Relaxed point defects in In4Se3S2 (C2/m)

Each is one defect in a periodic cell, named by the atoms that it adds and removes. Nearby atoms may have rearranged, and its site needn't be the most stable one. Unless it was free, the lattice is the bulk crystal's, which may come from another functional.

One In vacancy (In39S20Se30, net moment 1 μB), relaxed in r2SCAN+rVV10:
89
Lattice="-5.2835 0 12.8388 -15.3689 9.8895 12.8515 -15.3689 -9.8895 12.8515" pbc="T T T"
S -4.055 0.005 4.667
In -5.957 0.001 6.564
Se -8.368 -0.005 7.918
Se -8.39 3.949 7.939
Se -8.369 -3.948 7.97
In -8.902 -1.914 10.186
In -8.501 1.996 10.343
S -12.577 -3.951 11.18
S -12.591 -0.031 11.178
S -12.577 3.935 11.238
Se -6.411 -0.049 11.253
In -13.941 -5.951 11.885
In -14.021 -2.014 11.884
In -13.965 1.937 11.926
In -13.895 5.969 11.932
In -6.698 -0.005 13.817
Se -14.244 -5.943 14.452
Se -14.271 -1.986 14.459
S -8.083 -1.993 14.526
Se -14.277 2.008 14.474
S -8.08 1.98 14.534
Se -14.22 5.912 14.477
In -12.076 -3.945 15.338
In -12.096 0.016 15.325
In -11.942 3.924 15.452
In -17.999 -7.932 17.108
In -18.005 -3.965 17.108
In -18.03 0 17.101
In -18.015 3.962 17.113
In -18.018 7.935 17.101
Se -15.511 7.91 17.445
Se -15.493 -7.927 17.484
Se -15.496 -3.989 17.507
Se -15.517 0.034 17.465
Se -15.508 3.977 17.481
S -19.302 -5.95 17.722
S -19.299 -1.988 17.739
Se -12.309 -1.951 17.722
S -19.329 1.986 17.692
S -19.329 5.946 17.668
Se -12.301 1.974 17.765
In -14.686 -1.949 19.08
In -14.675 2 19.136
In -14.649 5.961 19.132
In -14.688 -5.971 19.18
In -21.381 -5.942 19.447
In -21.4 -1.989 19.442
In -21.434 1.926 19.357
In -21.401 5.99 19.35
Se -23.772 -2.001 20.776
Se -23.752 1.994 20.806
S -16.693 -5.928 20.948
S -16.711 -1.978 20.897
S -16.729 1.949 20.88
S -16.737 5.934 20.858
Se -20.443 3.953 20.959
Se -20.549 -7.917 21.095
Se -20.55 -3.957 21.096
Se -20.571 0.012 21.071
Se -20.557 7.893 21.067
In -18.027 -7.9 21.469
In -18.04 -3.962 21.468
In -18.068 -0.014 21.467
In -18.041 7.905 21.461
In -17.935 3.945 21.56
In -22.647 3.921 22.666
In -23.875 -3.838 23.228
S -27.905 -1.952 24.01
S -27.922 1.955 24.021
Se -21.753 -5.908 24.117
Se -21.806 -1.851 24.112
Se -21.772 1.768 24.118
Se -21.717 6.087 24.14
In -29.346 0.007 24.727
In -22.059 -5.93 26.684
In -22.088 -1.97 26.664
In -22.086 1.982 26.703
In -22.032 5.928 26.733
Se -29.617 -0.025 27.293
S -23.465 -3.96 27.401
S -23.485 0.006 27.401
S -23.466 3.969 27.38
In -27.392 -1.995 28.235
In -27.464 1.967 28.213
Se -27.643 -3.975 30.592
Se -27.686 -0.034 30.578
Se -27.678 3.972 30.615
In -30.058 -0.038 32.011
S -32.346 -0.001 33.368
